Relaxed surfaces of CrLiSe2O6 (P3)

Miller indices refer to the conventional cell with roughly a = 8.8 Å, c = 5.2 Å. A slab's termination, or an adsorbate's site, needn't be the most stable one. Unless it was free, the lattice is the bulk crystal's, which may come from another functional.

A (0001) slab (6 Cr, 6 Li, 36 O and 12 Se atoms, net moment 6 μB), relaxed in r2SCAN+U with the first 24 atoms held:
60
Lattice="9.0852 0 0 -4.5426 7.868 0 0 0 24.8486" pbc="T T F"
O 7.547 0.293 10.994
O 1.022 1.186 10.994
O 5.058 6.39 10.994
O 5.015 1.152 11.136
O 3.033 2.949 11.136
O 5.58 3.767 11.136
O 0.546 3.809 11.233
O -1.517 5.49 11.233
O 0.971 6.436 11.233
Se 6.099 0.063 11.857
Se 1.548 2.555 11.857
Se 5.981 5.25 11.857
Li 0 0 12.375
Li 4.543 2.623 12.527
Cr 0 5.245 12.473
O -1.036 4.078 13.73
O 1.529 4.932 13.73
O -0.493 6.726 13.73
O -0.562 1.444 13.841
O 3.573 6.659 13.841
O -3.011 7.633 13.841
O 3.571 1.436 13.972
O 6.056 2.374 13.972
O 4.001 4.058 13.972
Li 4.543 2.623 7.424
Cr 0 5.245 7.504
O -1.156 3.876 7.833
O 1.764 4.928 7.833
O -0.607 6.931 7.833
O -0.571 1.458 8.525
O 3.565 6.645 8.525
O -2.995 7.633 8.525
O 3.528 1.497 8.632
O 6.024 2.307 8.632
O 4.075 4.064 8.632
Se -1.485 2.71 9.137
Se 2.938 5.227 9.137
Se -1.453 7.799 9.137
Cr 0 0 9.721
Cr 4.543 2.623 9.935
Li 0 5.245 10.124
Se -1.47 2.705 14.62
Se 2.935 5.243 14.62
Se -1.466 7.788 14.62
Cr 0 0 15.086
Cr 4.543 2.623 15.228
Li 0 5.245 15.512
O 4.96 1.072 16.304
O 2.991 3.037 16.304
O 0.424 3.559 16.335
O 5.677 3.759 16.304
O -1.673 5.722 16.335
O 1.249 6.456 16.335
O 7.64 0.514 16.43
O 1.167 0.995 16.43
O 4.821 6.359 16.43
Se 6.072 0.035 17.049
Se 1.537 2.592 17.049
Se 6.019 5.241 17.049
Li 0 0 17.55
